Relaxed point defects in Zr2S3 (C2/m)

Each is one defect in a periodic cell, named by the atoms that it adds and removes. Nearby atoms may have rearranged, and its site needn't be the most stable one. Unless it was free, the lattice is the bulk crystal's, which may come from another functional.

One Zr vacancy (S30Zr19), relaxed in r2SCAN:
49
Lattice="0 -10.8914 0 -7.3449 16.337 -5.9976 15.74 -16.337 0.0245" pbc="T T T"
Zr 5.401 -5.446 -5.958
Zr -1.099 1.852 -5.975
Zr -1.099 9.04 -5.975
Zr 8.414 -10.891 -5.932
Zr 5.193 -1.868 -5.942
Zr 5.193 1.868 -5.942
S 6.298 -10.891 -4.467
S 6.319 -7.285 -4.498
S 3.177 -5.446 -4.515
S 9.426 -5.446 -4.546
S 0.027 -3.645 -4.474
S 6.319 -3.606 -4.498
S 0.027 3.645 -4.474
S -3.143 5.446 -4.544
S 9.427 -12.746 -4.41
S 9.427 -9.037 -4.41
S 3.102 -1.801 -4.441
S 0.006 0 -4.443
S -3.198 1.844 -4.407
S 3.102 1.801 -4.441
S -3.198 9.047 -4.407
Zr -2.122 0 -3.113
Zr 10.466 -10.891 -3.045
Zr 4.226 -10.891 -2.918
Zr 1.073 -5.446 -2.875
S 5.264 -12.746 -1.553
S 5.264 -9.037 -1.553
S 2.149 -7.29 -1.581
S 2.149 -3.601 -1.581
S 11.59 -19.982 -1.522
S 8.372 -14.498 -1.465
S 11.59 -12.692 -1.522
S 8.393 -10.891 -1.496
S 8.372 -7.285 -1.465
S -1.055 -5.446 -1.544
S -1.076 -1.801 -1.513
S -1.076 1.801 -1.513
S 11.514 -16.337 -1.448
S 2.094 -10.891 -1.443
S 5.265 -5.446 -1.418
Zr 9.498 -19.914 -0.021
Zr 9.29 -16.337 -0.005
Zr 3.148 -12.845 0.005
Zr 9.498 -12.76 -0.021
Zr 6.277 -10.891 -0.031
Zr 3.148 -8.938 0.005
Zr 0.051 -7.297 -0.013
Zr 3.148 -5.446 0.005
Zr 0.051 -3.594 -0.013

One S vacancy (S29Zr20), relaxed in r2SCAN:
49
Lattice="0 -10.8914 0 -7.3449 16.337 -5.9976 15.74 -16.337 0.0245" pbc="T T T"
Zr 5.203 -5.453 -5.973
Zr 2.131 -3.705 -5.98
Zr 5.267 -1.967 -5.97
Zr 2.088 0.005 -5.971
Zr 5.246 1.957 -5.976
Zr -1.044 8.981 -5.982
Zr -4.259 10.887 -5.951
Zr 8.333 -7.285 -5.912
Zr 8.348 -3.634 -5.902
S 6.29 -0.001 -4.56
S 9.478 -12.706 -4.455
S 9.492 -9.064 -4.452
S 3.171 -5.454 -4.45
S 3.132 -1.811 -4.476
S -0.005 0.018 -4.521
S 3.104 1.802 -4.465
S -3.139 5.452 -4.549
S -3.121 9.048 -4.463
S 6.243 -7.295 -4.374
S 9.476 -5.474 -4.396
S 0.009 -3.578 -4.429
S 6.234 -3.612 -4.391
S -3.17 1.839 -4.442
S -0.007 3.605 -4.432
Zr 1.04 -5.425 -3.103
Zr 7.3 -5.411 -3.125
Zr -2.101 0.002 -3.053
Zr 4.22 -10.869 -2.863
Zr 10.512 -10.89 -2.835
S 5.312 -12.707 -1.576
S 11.579 -12.745 -1.558
S 8.363 -10.87 -1.555
S 5.349 -9.028 -1.582
S 11.561 -19.927 -1.55
S 8.397 -14.549 -1.519
S 2.061 -7.258 -1.52
S -1.054 -5.448 -1.48
S 2.066 -3.625 -1.519
S -1.023 -1.82 -1.521
S 2.09 0.004 -1.531
S -1.037 1.825 -1.527
S 11.536 -16.367 -1.448
S 5.261 -5.446 -1.425
Zr 3.225 -9.013 -0.062
Zr 6.261 -14.379 0.004
Zr 3.218 -12.763 -0.047
Zr 9.446 -12.716 -0.025
Zr 0.098 -10.879 -0.035
Zr 6.406 -10.872 -0.006
